Relaxed point defects in GaNaMg14S16 (I4/mmm)

Each is one defect in a periodic cell, named by the atoms that it adds and removes. Nearby atoms may have rearranged, and its site needn't be the most stable one. Unless it was free, the lattice is the bulk crystal's, which may come from another functional.

S in place of one Mg atom (Ga2Mg27Na2S33, charge -2), loosely relaxed in r2SCAN:
64
Lattice="0 0 -10.3948 10.4435 0 0 0 -10.4435 0" pbc="T T T"
S 2.497 -10.438 -10.393
Mg 7.834 -7.824 -10.372
Na 5.194 -5.219 -10.374
Mg 2.555 -7.795 -10.266
Mg 10.423 -5.266 -10.345
S 10.039 -0.311 -8.252
Mg 7.672 -10.358 -7.832
S 7.753 -7.82 -7.804
Mg 5.313 -7.749 -7.805
Mg 7.897 -5.253 -7.808
S 0.008 -5.166 -7.788
Mg 2.575 -5.164 -7.795
Mg 10.43 -2.745 -7.803
Mg 5.231 -2.594 -7.815
S 7.785 -2.622 -7.819
S 2.593 -2.55 -7.791
S 5.213 -0.003 -7.798
Mg 2.774 -10.434 -7.741
S 0.775 -9.214 -7.658
S 2.915 -7.582 -7.733
S 5.265 -5.115 -7.591
Na 0.022 -10.338 -5.29
Mg 5.234 -10.395 -5.171
S 7.729 -10.424 -5.223
Mg 2.526 -7.808 -5.224
Mg 7.935 -7.81 -5.238
Mg 0.004 -5.212 -5.219
Ga 5.225 -5.213 -5.196
S 7.753 -5.179 -5.181
S 2.704 -5.141 -5.16
S 10.438 -2.671 -5.199
S 5.219 -2.632 -5.196
Mg 7.844 -2.569 -5.225
Mg 2.594 -2.549 -5.174
S 2.767 -10.43 -5.129
S 5.255 -7.713 -5.144
S 10.439 -7.634 -4.98
S 5.218 -5.175 -2.782
Mg 7.783 -10.406 -2.651
Mg 2.621 -10.397 -2.6
S 5.203 -10.435 -2.613
S 2.644 -7.8 -2.575
Mg 5.212 -7.812 -2.568
S 7.781 -7.808 -2.599
Mg 10.432 -7.766 -2.588
Mg 2.579 -5.207 -2.566
Mg 7.846 -5.217 -2.581
S 10.43 -5.156 -2.573
S 2.607 -2.581 -2.594
Mg 5.207 -2.58 -2.593
S 7.8 -2.594 -2.622
Mg 10.423 -2.629 -2.623
S 10.414 -0.039 -2.479
S 10.415 -7.941 -0.152
Ga 10.395 -10.405 -0.15
S 10.406 -2.608 -0.075
S 7.751 -0.003 -0.116
Mg 5.194 -10.418 -0.047
S 5.198 -7.92 -0.019
S 2.493 -5.182 -0.003
S 7.905 -5.218 -0.004
Mg 2.572 -2.608 -0.012
Mg 7.798 -2.613 -0.016
S 5.175 -2.498 -0.011

S in place of one Mg atom (Ga2Mg27Na2S33, charge +1, atomic moments summing to 0.7 μB), loosely relaxed in r2SCAN:
64
Lattice="0 0 -10.3948 10.4435 0 0 0 -10.4435 0" pbc="T T T"
S 8.017 -5.191 -10.389
S 0.006 -2.897 -10.386
S 0 -0.062 -8.078
S 2.6 -7.837 -7.816
Mg 5.22 -7.849 -7.803
S 7.839 -7.845 -7.813
Mg 10.44 -7.802 -7.766
Mg 2.589 -5.228 -7.766
Mg 7.849 -5.231 -7.774
S 2.604 -2.623 -7.812
Mg 5.221 -2.61 -7.8
S 7.838 -2.62 -7.806
Mg 2.631 -0.01 -7.779
S 5.218 -0.007 -7.805
Mg 7.808 -0.012 -7.782
S 10.442 -5.232 -7.659
Mg 10.442 -2.653 -7.709
S 5.217 -5.23 -7.634
Mg 2.596 -7.865 -5.203
Mg 7.842 -7.866 -5.2
S 5.219 -7.763 -5.197
S 10.44 -7.772 -5.205
S 2.719 -5.231 -5.203
Ga 5.222 -5.233 -5.203
S 7.719 -5.235 -5.196
Mg 10.441 -5.236 -5.202
S -0.001 -2.694 -5.196
S 5.217 -2.697 -5.203
Mg 2.602 -2.597 -5.202
Mg 7.836 -2.6 -5.199
S 2.707 -0.011 -5.201
Mg 5.218 -0.005 -5.198
S 7.726 -0.011 -5.202
Na 10.434 -0.01 -5.202
S 5.217 -5.234 -2.772
S 10.441 -5.239 -2.748
Mg 10.441 -2.659 -2.683
Mg 5.22 -7.851 -2.595
S 2.6 -7.841 -2.592
S 7.838 -7.844 -2.59
Mg 10.439 -7.802 -2.644
Mg 2.588 -5.231 -2.639
Mg 7.85 -5.234 -2.62
S 2.602 -2.621 -2.592
Mg 5.221 -2.613 -2.601
S 7.838 -2.626 -2.591
Mg 2.63 -0.011 -2.621
S 5.218 -0.009 -2.59
Mg 7.806 -0.014 -2.622
S 10.439 -0.071 -2.326
Mg 5.222 -10.421 -0.001
Ga 10.44 -10.103 -0.006
S 5.217 -7.9 -0.001
Mg 2.63 -7.83 -0.007
Mg 7.806 -7.817 -0.004
S 10.437 -7.838 -0.014
S 2.414 -5.18 -0.012
Na 5.233 -5.194 -0.005
S 0.03 -4.968 0.001
Mg 2.692 -2.587 -0.003
Mg 7.749 -2.604 -0.001
S 5.218 -2.502 -0.003
S 2.506 -0.018 -0.001
S 7.932 -0.025 -0.008

S in place of one Mg atom (Ga2Mg27Na2S33, charge -1, atomic moments summing to 0.6 μB), loosely relaxed in r2SCAN:
64
Lattice="0 0 -10.3948 10.4435 0 0 0 -10.4435 0" pbc="T T T"
Mg 2.59 -7.774 -10.351
Mg 7.839 -7.81 -10.377
Na 5.196 -5.201 -10.392
Mg 2.586 -2.59 -10.39
S 2.48 -10.413 -10.336
Mg 10.425 -5.286 -10.343
S 10.094 -0.256 -8.189
Mg 7.659 -10.372 -7.826
Mg 5.307 -7.777 -7.82
S 7.741 -7.829 -7.811
S 2.86 -7.654 -7.784
Mg 7.895 -5.26 -7.82
S 0.009 -5.174 -7.795
Mg 2.564 -5.168 -7.805
Mg 0.002 -2.754 -7.783
Mg 5.218 -2.59 -7.814
S 7.799 -2.605 -7.819
S 2.588 -2.541 -7.783
S 5.199 -0.002 -7.805
Mg 2.723 -10.365 -7.704
S 5.237 -5.139 -7.599
S 0.595 -9.036 -7.499
Mg 7.905 -7.822 -5.253
Na 0.022 -10.42 -5.203
Mg 5.234 -10.416 -5.179
S 7.731 -10.429 -5.222
Mg 2.609 -7.795 -5.188
S 5.242 -7.722 -5.163
Mg 0.011 -5.214 -5.242
S 2.704 -5.162 -5.177
Ga 5.233 -5.204 -5.206
S 7.761 -5.193 -5.201
S 10.442 -2.691 -5.198
Mg 2.599 -2.557 -5.182
S 5.219 -2.647 -5.197
Mg 7.843 -2.579 -5.223
S 2.759 -10.422 -5.146
S 0.023 -7.675 -5.047
S 5.222 -5.187 -2.799
Mg 7.778 -10.417 -2.656
Mg 2.617 -10.403 -2.594
S 5.194 -10.435 -2.607
Mg 0.002 -7.806 -2.591
S 2.641 -7.806 -2.582
Mg 5.231 -7.818 -2.579
S 7.811 -7.815 -2.626
Mg 2.587 -5.198 -2.576
Mg 7.848 -5.219 -2.594
S 10.438 -5.193 -2.59
S 2.608 -2.574 -2.59
Mg 5.217 -2.586 -2.59
S 7.817 -2.598 -2.619
Mg 10.431 -2.64 -2.622
S 10.427 -0.029 -2.486
Ga 10.368 -10.398 -0.164
S 7.802 -10.434 -0.109
S 10.424 -7.957 -0.138
Mg 5.19 -10.414 -0.035
S 5.211 -7.912 -0.028
S 2.487 -5.174 -0.008
S 7.918 -5.211 -0.013
Mg 7.796 -2.614 -0.015
S 5.182 -2.486 -0.009
S 10.411 -2.532 -0.045

S in place of one Ga atom (GaMg28Na2S33, charge +1), loosely relaxed in r2SCAN:
64
Lattice="0 0 -10.3948 10.4435 0 0 0 -10.4435 0" pbc="T T T"
S 10.439 -10.437 -7.986
Mg 0.004 -7.817 -7.758
S 2.613 -7.836 -7.804
Mg 5.225 -7.839 -7.802
S 7.839 -7.837 -7.803
S 0 -5.223 -7.826
Mg 2.604 -5.221 -7.806
Mg 7.839 -5.225 -7.802
Mg 0 -2.628 -7.765
S 2.605 -2.606 -7.804
Mg 5.221 -2.604 -7.807
S 7.836 -2.611 -7.801
Mg 2.628 0 -7.763
S 5.224 -0.001 -7.826
Mg 7.819 -0.002 -7.761
S 5.221 -5.221 -7.601
Mg 2.601 -7.843 -5.199
S 5.223 -7.763 -5.198
Mg 7.843 -7.844 -5.198
S 10.442 -7.731 -5.201
Mg 0.005 -5.225 -5.199
S 2.687 -5.222 -5.206
Ga 5.225 -5.223 -5.2
S 7.765 -5.224 -5.198
S 0.001 -2.718 -5.201
S 5.222 -2.686 -5.208
Mg 2.602 -2.602 -5.199
Mg 7.843 -2.602 -5.197
Na 0.006 -0.005 -5.201
S 2.72 -0.001 -5.199
Mg 5.226 -0.003 -5.198
S 7.732 -0.001 -5.203
S 5.225 -5.226 -2.8
Mg 0.006 -7.82 -2.644
S 2.613 -7.834 -2.594
Mg 5.226 -7.841 -2.597
S 7.843 -7.84 -2.592
S 0 -5.228 -2.572
Mg 2.606 -5.223 -2.602
Mg 7.84 -5.225 -2.597
Mg 0 -2.626 -2.635
S 2.609 -2.609 -2.592
Mg 5.223 -2.607 -2.603
S 7.834 -2.61 -2.592
Mg 2.625 0.001 -2.636
S 5.226 -0.001 -2.57
Mg 7.82 -0.004 -2.644
S 0.002 -0.002 -2.421
S 2.448 -10.44 -0.004
S 10.435 -10.43 -0.003
S 0.003 -8.024 -0.001
S 5.226 -7.96 -0.003
Mg 2.645 -7.809 -0.002
Mg 7.799 -7.801 0
Mg 0.001 -5.188 -0.001
S 2.488 -5.227 -0.007
Na 5.224 -5.226 -0.005
S 7.959 -5.228 -0.003
Mg 2.639 -2.64 -0.001
Mg 7.812 -2.646 0
S 5.227 -2.488 -0.008
S 10.441 -2.453 -0.006
Mg 5.198 -0.001 -0.001
S 8.021 -0.002 -0.002

Na in place of one S atom (Ga2Mg28Na3S31, charge +1), loosely relaxed in r2SCAN:
64
Lattice="0 0 -10.3948 10.4435 0 0 0 -10.4435 0" pbc="T T T"
Ga 0.012 -0.002 -9.943
Mg 2.863 -10.434 -7.914
Mg 7.604 -10.436 -7.918
Mg 5.224 -7.822 -7.87
Mg 10.44 -7.615 -7.916
Mg 2.613 -5.224 -7.872
Mg 7.825 -5.225 -7.87
Mg 10.438 -2.875 -7.919
Mg 5.223 -2.609 -7.873
S 5.229 -10.442 -7.771
S 2.55 -7.898 -7.845
S 7.892 -7.892 -7.848
S 0.001 -5.235 -7.772
S 2.532 -2.533 -7.847
S 7.903 -2.547 -7.844
S 5.216 -5.21 -7.642
Na 0.042 -0.075 -6.836
S 2.606 -10.437 -5.294
S 7.838 -10.436 -5.298
S 5.223 -7.767 -5.265
S 10.442 -7.834 -5.296
S 2.675 -5.214 -5.272
S 7.765 -5.218 -5.265
S 5.218 -2.676 -5.273
S 10.442 -2.605 -5.293
Mg 2.592 -7.846 -5.243
Mg 7.851 -7.847 -5.242
Mg -0.001 -5.223 -5.222
Ga 5.221 -5.222 -5.239
Mg 2.59 -2.586 -5.245
Mg 7.849 -2.587 -5.244
Mg 5.224 -0.001 -5.222
Na 10.436 -10.425 -4.472
S 5.222 -5.214 -2.861
S 5.221 -10.435 -2.701
S 2.604 -7.841 -2.661
S 7.839 -7.842 -2.655
S 0 -5.215 -2.701
S 2.602 -2.604 -2.659
S 7.838 -2.607 -2.661
Mg -0.001 -7.815 -2.558
Mg 5.222 -7.836 -2.625
Mg 2.6 -5.223 -2.628
Mg 7.843 -5.225 -2.624
Mg 5.221 -2.593 -2.629
Mg 10.442 -2.62 -2.556
Mg 2.624 0 -2.557
Mg 7.821 -0.002 -2.557
S 0.003 0.001 -2.033
Mg 5.223 -10.436 -0.076
Mg 2.619 -7.814 -0.063
Mg 7.821 -7.817 -0.062
Na 5.216 -5.208 -0.066
Mg 10.44 -5.224 -0.077
Mg 2.621 -2.618 -0.062
Mg 7.82 -2.615 -0.062
S 2.681 -10.436 -0.003
S 7.754 -10.439 -0.009
S 5.219 -7.911 -0.032
S 0 -7.755 -0.01
S 2.522 -5.215 -0.034
S 7.915 -5.216 -0.031
S 10.441 -2.681 -0.003
S 5.219 -2.519 -0.034

Na in place of one S atom (Ga2Mg28Na3S31, charge +3), loosely relaxed in r2SCAN:
64
Lattice="0 0 -10.3948 10.4435 0 0 0 -10.4435 0" pbc="T T T"
S 0.08 -2.473 -10.393
Ga 10.047 -0.005 -10.393
S 0.145 -0.002 -8.112
S 2.623 -7.921 -7.882
S 2.623 -2.526 -7.887
S 5.16 0 -7.856
S 7.849 -7.868 -7.83
Mg 0.007 -7.802 -7.78
Mg 5.238 -7.83 -7.796
S 0.021 -5.22 -7.815
Mg 2.603 -5.227 -7.781
Mg 7.851 -5.221 -7.796
Mg 0.005 -2.642 -7.776
Mg 5.236 -2.611 -7.798
S 7.846 -2.575 -7.833
Mg 7.779 0 -7.727
S 5.211 -5.22 -7.605
Mg 2.667 -0.001 -7.499
Mg 5.244 -10.44 -5.201
Mg 2.603 -7.813 -5.204
S 5.213 -7.774 -5.199
Mg 7.862 -7.834 -5.201
S 0.028 -7.74 -5.202
S 2.695 -5.221 -5.206
Ga 5.253 -5.219 -5.204
S 7.758 -5.222 -5.198
Mg 10.438 -5.223 -5.2
S 0.029 -2.704 -5.2
S 5.211 -2.667 -5.204
Mg 2.602 -2.631 -5.201
Mg 7.859 -2.61 -5.203
S 2.707 -0.002 -5.203
S 7.731 -0.001 -5.202
Na 10.415 -0.001 -5.198
Mg 2.67 -10.441 -2.903
S 5.215 -5.222 -2.803
Mg 7.772 -10.442 -2.676
S 7.851 -7.87 -2.575
Mg 0.01 -7.803 -2.624
Mg 5.24 -7.829 -2.605
S 0.02 -5.221 -2.584
Mg 2.603 -5.222 -2.626
Mg 7.853 -5.222 -2.602
Mg 0.007 -2.641 -2.622
Mg 5.238 -2.611 -2.608
S 7.849 -2.574 -2.573
S 5.162 -10.442 -2.546
S 2.624 -7.918 -2.521
S 2.624 -2.533 -2.52
S 0.16 -0.001 -2.275
Mg 5.481 -10.438 0
S 0.076 -7.984 -0.006
S 5.129 -7.996 -0.003
Mg 7.806 -7.756 -0.007
Mg 2.66 -7.521 -0.007
S 2.49 -5.212 -0.005
Na 5.246 -5.211 -0.006
S 7.93 -5.221 -0.002
Mg 10.41 -5.226 -0.003
Mg 2.661 -2.925 -0.003
Mg 7.802 -2.687 -0.005
S 5.119 -2.436 -0.006
Na 2.285 -0.027 -0.003
S 7.865 0 -0.013

Na in place of one S atom (Ga2Mg28Na3S31, charge -1), loosely relaxed in r2SCAN:
64
Lattice="0 0 -10.3948 10.4435 0 0 0 -10.4435 0" pbc="T T T"
S 5.248 -7.88 -10.387
Mg 7.853 -7.823 -10.383
Na 5.243 -5.198 -10.394
S 7.92 -5.215 -10.372
Mg 2.621 -2.592 -10.39
Mg 7.835 -2.608 -10.383
S 5.233 -2.522 -10.383
S 7.727 -10.436 -10.289
S 0.005 -2.714 -10.285
Na 9.798 -0.635 -8.32
Mg 2.397 -10.358 -7.804
Mg 0.089 -8.038 -7.804
S 7.8 -7.863 -7.771
S 2.678 -7.76 -7.782
Mg 5.196 -7.793 -7.819
Mg 2.65 -5.243 -7.825
Mg 7.832 -5.245 -7.809
S 2.586 -2.649 -7.788
Mg 5.195 -2.611 -7.814
S 7.874 -2.562 -7.762
Mg 7.324 -10.326 -7.729
S 10.428 -5.45 -7.748
Mg 0.122 -3.111 -7.727
S 4.989 -0.014 -7.748
S 5.258 -5.183 -7.603
Na 0.026 -10.417 -5.316
S 2.715 -10.44 -5.155
Mg 5.19 -10.432 -5.16
S 7.716 -10.439 -5.241
Mg 2.602 -7.846 -5.189
Mg 7.878 -7.843 -5.178
S 5.24 -7.746 -5.192
Mg 0.007 -5.256 -5.16
S 2.7 -5.205 -5.199
Ga 5.227 -5.21 -5.181
S 7.774 -5.211 -5.189
S 0.016 -2.729 -5.246
S 5.23 -2.672 -5.194
Mg 2.605 -2.568 -5.185
Mg 7.862 -2.587 -5.182
S 0.013 -7.729 -5.148
S 5.246 -5.203 -2.775
Mg 2.625 -10.428 -2.624
S 5.267 -10.432 -2.624
Mg 7.854 -10.433 -2.571
Mg 0.019 -7.816 -2.62
S 2.642 -7.802 -2.607
Mg 5.236 -7.831 -2.568
S 7.835 -7.828 -2.592
S 0.01 -5.172 -2.624
Mg 2.614 -5.206 -2.574
Mg 7.861 -5.215 -2.557
Mg 0.012 -2.59 -2.57
S 2.616 -2.609 -2.594
Mg 5.227 -2.584 -2.564
S 7.845 -2.598 -2.591
S 0 -0.009 -2.612
Ga 0.198 -10.246 -0.172
S 2.744 -10.41 -0.059
S 0.033 -7.698 -0.063
Mg 5.229 -10.422 -0.025
Mg 2.66 -7.782 -0.005
Mg 0.019 -5.211 -0.025
S 2.559 -5.196 -0.003

Na in place of one S atom (Ga2Mg28Na3S31, charge +2, atomic moments summing to 0.5 μB), loosely relaxed in r2SCAN:
64
Lattice="0 0 -10.3948 10.4435 0 0 0 -10.4435 0" pbc="T T T"
S 2.561 -10.44 -10.363
S 7.882 -10.438 -10.366
S 10.441 -7.881 -10.366
S 10.442 -2.56 -10.364
Ga 0.006 -0.001 -10.306
Mg 2.895 -10.437 -7.871
Mg 7.573 -10.436 -7.87
Mg 5.222 -7.817 -7.852
Mg 10.439 -7.578 -7.868
Mg 2.618 -5.225 -7.855
Mg 7.821 -5.224 -7.852
Mg 10.44 -2.902 -7.875
Mg 5.225 -2.614 -7.855
S 5.229 -10.441 -7.793
S 2.537 -7.912 -7.831
S 7.904 -7.905 -7.832
S 0.001 -5.233 -7.793
S 2.522 -2.523 -7.831
S 7.915 -2.534 -7.832
S 5.216 -5.212 -7.623
Na 0.045 -0.073 -6.962
S 2.617 -10.438 -5.293
S 7.821 -10.434 -5.292
S 5.221 -7.772 -5.256
S 10.44 -7.816 -5.29
S 2.672 -5.215 -5.264
S 7.77 -5.215 -5.255
S 5.22 -2.674 -5.265
S -0.001 -2.614 -5.294
Mg 2.596 -7.84 -5.226
Mg 7.842 -7.838 -5.225
Mg 0 -5.22 -5.209
Ga 5.221 -5.223 -5.217
Mg 2.598 -2.594 -5.227
Mg 7.844 -2.592 -5.226
Mg 5.222 -0.002 -5.21
Na 10.432 -10.419 -4.618
S 5.221 -5.216 -2.838
S 5.221 -10.436 -2.662
S 10.442 -5.217 -2.661
Mg -0.001 -7.804 -2.595
S 2.597 -7.846 -2.636
Mg 5.223 -7.831 -2.621
S 7.846 -7.848 -2.635
Mg 2.605 -5.222 -2.626
Mg 7.836 -5.223 -2.621
Mg -0.001 -2.632 -2.595
S 2.597 -2.598 -2.636
Mg 5.221 -2.601 -2.626
S 7.845 -2.599 -2.637
Mg 2.636 0 -2.594
Mg 7.808 -0.001 -2.595
S 0.002 0 -2.219
Mg 5.227 -10.438 -0.061
Mg 10.441 -5.226 -0.061
S 5.22 -7.933 -0.019
Mg 2.631 -7.806 -0.045
Mg 7.81 -7.807 -0.045
S 2.502 -5.216 -0.022
Na 5.217 -5.209 -0.046
S 7.937 -5.217 -0.018
Mg 2.631 -2.628 -0.045
Mg 7.809 -2.628 -0.046
S 5.22 -2.498 -0.021

Mg in place of one S atom (Ga2Mg29Na2S31, charge +2), relaxed in r2SCAN:
64
Lattice="0 0 -10.3948 10.4435 0 0 0 -10.4435 0" pbc="T T T"
Ga 0.523 -9.926 -10.388
S 5.251 -7.895 -10.367
S 2.546 -5.191 -10.368
S 0.012 -2.757 -10.365
S 7.688 -10.424 -10.35
S 7.926 -5.264 -10.348
S 5.183 -2.515 -10.348
Mg 9.473 -0.981 -9.196
Mg 2.692 -10.436 -7.78
S 2.543 -7.901 -7.823
S 7.894 -7.901 -7.786
Mg 0.003 -7.753 -7.781
Mg 5.184 -7.812 -7.818
Mg 2.628 -5.262 -7.82
Mg 7.844 -5.297 -7.803
Mg 5.136 -2.599 -7.805
S 2.526 -2.536 -7.79
S 8.051 -2.401 -7.806
S 10.44 -5.335 -7.749
S 5.109 -0.007 -7.748
Mg 7.429 -10.305 -7.566
S 5.248 -5.19 -7.596
Mg 0.131 -3.02 -7.546
S 2.663 -10.438 -5.219
S 0.006 -7.783 -5.221
Mg 2.602 -7.843 -5.186
Mg 7.855 -7.828 -5.157
S 5.229 -7.748 -5.232
S 2.692 -5.215 -5.238
Ga 5.221 -5.222 -5.188
S 7.768 -5.197 -5.234
S 5.245 -2.675 -5.241
Mg 2.616 -2.588 -5.158
Mg 5.183 -10.441 -5.137
S 7.738 -10.434 -5.137
Mg 0.004 -5.264 -5.133
S 0.014 -2.708 -5.128
Mg 7.861 -2.583 -5.149
Na 10.427 -0.019 -5.052
S 5.239 -5.206 -2.81
Mg 2.65 -10.434 -2.656
Mg 0.009 -7.796 -2.654
S 5.228 -10.434 -2.617
S 2.627 -7.817 -2.597
Mg 5.232 -7.83 -2.589
S 7.841 -7.821 -2.592
S 0.009 -5.221 -2.614
Mg 2.612 -5.213 -2.591
Mg 7.858 -5.231 -2.59
S 2.626 -2.605 -2.592
Mg 5.214 -2.586 -2.591
S 7.836 -2.605 -2.597
Mg 7.835 -10.424 -2.539
Mg 0.019 -2.613 -2.538
S 0.042 -10.402 -2.279
Mg 7.66 -2.786 -0.117
S 2.748 -10.412 -0.018
Mg 5.249 -10.42 -0.021
Mg 7.806 -7.827 -0.015
S 0.03 -7.699 -0.013
Mg 2.754 -7.688 -0.034
Mg 0.022 -5.197 -0.021
Na 5.232 -5.208 -0.021
Mg 2.613 -2.636 -0.016

Mg in place of one S atom (Ga2Mg29Na2S31, charge +4), relaxed in r2SCAN:
64
Lattice="0 0 -10.3948 10.4435 0 0 0 -10.4435 0" pbc="T T T"
Mg 10.403 -5.22 -10.355
Mg 5.217 -0.04 -10.353
S 5.256 -7.964 -10.31
Mg 7.753 -7.842 -10.344
S 7.919 -5.288 -10.323
S 2.479 -5.183 -10.315
Na 5.242 -5.202 -10.345
Mg 2.604 -2.689 -10.342
Mg 7.735 -2.71 -10.33
S 10.417 -2.662 -10.288
S 5.16 -2.525 -10.325
S 7.774 -0.026 -10.289
S 10.404 -7.968 -10.241
S 2.486 -0.047 -10.231
Mg 2.957 -7.481 -10.024
S 7.916 -7.947 -7.757
S 10.427 -5.255 -7.751
S 2.496 -2.532 -7.756
S 2.52 -7.924 -7.701
Mg 5.277 -7.86 -7.691
Mg 10.433 -7.636 -7.676
Mg 2.584 -5.168 -7.694
Mg 7.801 -5.24 -7.748
Mg 10.403 -2.865 -7.693
Mg 5.206 -2.644 -7.748
S 7.875 -2.568 -7.742
Mg 2.808 -0.012 -7.674
S 5.189 -0.017 -7.748
Mg 7.578 -0.041 -7.694
S 5.185 -5.259 -7.534
Mg 2.58 -7.861 -5.188
Mg 7.772 -7.878 -5.176
S 10.429 -7.772 -5.221
Mg 10.415 -5.219 -5.155
Mg 2.564 -2.672 -5.178
S 10.422 -2.711 -5.156
S 2.668 -0.012 -5.225
Mg 5.224 -0.029 -5.154
S 7.733 -0.022 -5.154
Na 10.414 -0.029 -5.189
S 5.169 -7.795 -5.124
S 2.649 -5.273 -5.127
S 7.734 -5.262 -5.144
Ga 5.217 -5.23 -5.132
S 5.182 -2.711 -5.148
Mg 7.818 -2.626 -5.137
Mg 10.134 -7.646 -2.858
Mg 2.796 -0.315 -2.867
S 5.177 -5.267 -2.742
Mg 10.41 -2.729 -2.582
Mg 7.709 -0.03 -2.584
S 0.069 -10.376 -2.485
Mg 5.254 -7.865 -2.526
S 7.766 -7.888 -2.54
S 2.603 -7.833 -2.5
S 10.41 -5.255 -2.544
Mg 2.574 -5.189 -2.527
Mg 7.774 -5.212 -2.52
S 2.557 -2.68 -2.539
Mg 5.232 -2.669 -2.521
S 7.845 -2.595 -2.528
S 5.183 -0.027 -2.544
Ga 1.369 -9.09 -1.157
Mg 10.092 -0.343 -0.049

Mg in place of one S atom (Ga2Mg29Na2S31, charge +3, atomic moments summing to 0.2 μB), relaxed in r2SCAN:
64
Lattice="0 0 -10.3948 10.4435 0 0 0 -10.4435 0" pbc="T T T"
Mg 10.412 -5.158 -10.352
S 5.243 -7.955 -10.335
S 10.397 -7.927 -10.268
Mg 7.754 -7.844 -10.349
S 7.925 -5.277 -10.336
S 2.489 -5.195 -10.34
Na 5.242 -5.203 -10.343
Mg 2.602 -2.688 -10.347
Mg 7.768 -2.677 -10.346
S 10.424 -2.605 -10.308
S 5.17 -2.521 -10.336
S 2.521 -0.052 -10.261
Mg 5.283 -0.032 -10.349
S 7.837 -0.019 -10.305
Mg 2.889 -7.549 -10.13
Mg 10.17 -0.274 -9.698
S 7.863 -7.905 -7.757
S 10.426 -5.268 -7.763
Mg 7.8 -5.244 -7.758
S 2.532 -2.578 -7.755
Mg 5.201 -2.644 -7.757
S 5.178 -0.019 -7.759
S 2.544 -7.901 -7.74
Mg 5.241 -7.863 -7.716
Mg 10.418 -7.718 -7.693
Mg 2.58 -5.202 -7.719
Mg 10.407 -2.822 -7.686
S 7.845 -2.6 -7.747
Mg 2.729 -0.024 -7.691
Mg 7.626 -0.034 -7.687
S 5.179 -5.261 -7.538
Na 10.419 -0.027 -5.352
Mg 2.57 -7.871 -5.202
Mg 7.773 -7.879 -5.177
S 10.427 -7.752 -5.232
Mg 10.412 -5.21 -5.169
Mg 2.563 -2.669 -5.178
S 10.423 -2.716 -5.152
S 2.693 -0.013 -5.232
Mg 5.235 -0.031 -5.168
S 7.73 -0.02 -5.152
S 5.158 -7.795 -5.122
S 2.646 -5.285 -5.127
S 7.726 -5.261 -5.143
Ga 5.212 -5.234 -5.139
S 5.183 -2.718 -5.148
Mg 7.822 -2.622 -5.142
Mg 10.176 -7.629 -2.86
Mg 2.818 -0.268 -2.864
S 5.162 -5.281 -2.744
S 0.009 -10.429 -2.584
S 7.785 -7.867 -2.551
S 10.419 -5.22 -2.55
S 2.577 -2.658 -2.552
Mg 10.41 -2.644 -2.554
Mg 7.799 -0.031 -2.552
S 2.522 -7.92 -2.456
Mg 5.256 -7.876 -2.533
Mg 2.564 -5.188 -2.536
Mg 7.781 -5.212 -2.524
Mg 5.232 -2.662 -2.525
S 7.826 -2.615 -2.539
S 5.222 -0.02 -2.549
Ga 1.202 -9.25 -1.158

Mg in place of one S atom (Ga2Mg29Na2S31, charge +1, atomic moments summing to 0.4 μB), loosely relaxed in r2SCAN:
64
Lattice="0 0 -10.3948 10.4435 0 0 0 -10.4435 0" pbc="T T T"
S 5.252 -7.887 -10.37
Mg 7.823 -7.816 -10.391
S 2.553 -5.192 -10.373
Na 5.244 -5.197 -10.394
S 7.93 -5.236 -10.354
Mg 2.629 -2.622 -10.392
S 5.212 -2.512 -10.359
S 7.732 -10.439 -10.297
S 0.004 -2.708 -10.301
Mg 9.62 -0.827 -8.96
S 2.553 -7.891 -7.811
S 7.848 -7.868 -7.773
Mg 5.174 -7.823 -7.813
Mg 10.429 -7.825 -7.81
Mg 2.621 -5.268 -7.815
S 10.435 -5.343 -7.751
Mg 7.835 -5.25 -7.799
S 2.576 -2.597 -7.775
Mg 5.194 -2.608 -7.802
S 7.949 -2.49 -7.783
Mg 2.61 -0.017 -7.806
S 5.093 -0.01 -7.752
Mg 7.424 -10.305 -7.577
S 5.235 -5.209 -7.583
Mg 0.142 -3.012 -7.569
Na 10.416 -0.029 -5.291
Mg 2.593 -7.853 -5.189
Mg 7.849 -7.832 -5.154
S 10.439 -7.767 -5.22
S 5.222 -7.748 -5.211
S 2.694 -5.224 -5.217
Ga 5.221 -5.22 -5.177
S 7.763 -5.208 -5.204
S 5.238 -2.681 -5.21
Mg 2.615 -2.595 -5.157
S 2.676 -0.006 -5.217
Mg 5.178 -10.442 -5.145
S 7.71 -10.437 -5.15
Mg 0.002 -5.265 -5.143
S 0.012 -2.734 -5.144
Mg 7.858 -2.589 -5.148
S 5.234 -5.213 -2.792
Mg 2.664 -10.435 -2.668
Mg 0.006 -7.781 -2.667
S 5.245 -10.438 -2.612
S 2.624 -7.817 -2.601
Mg 5.23 -7.838 -2.577
S 7.841 -7.82 -2.581
S 0.005 -5.203 -2.61
Mg 2.606 -5.212 -2.579
Mg 7.856 -5.216 -2.562
S 2.622 -2.602 -2.583
Mg 5.226 -2.589 -2.567
S 7.846 -2.593 -2.573
S 0.044 -10.403 -2.464
Mg 7.85 -10.426 -2.548
Mg 0.015 -2.599 -2.545
Ga 0.435 -10.01 -0.192
S 2.735 -10.407 -0.037
Mg 5.252 -10.42 -0.01
S 0.035 -7.706 -0.041
Mg 2.72 -7.722 -0.019
Mg 0.021 -5.189 -0.01
Mg 7.743 -2.702 -0.047
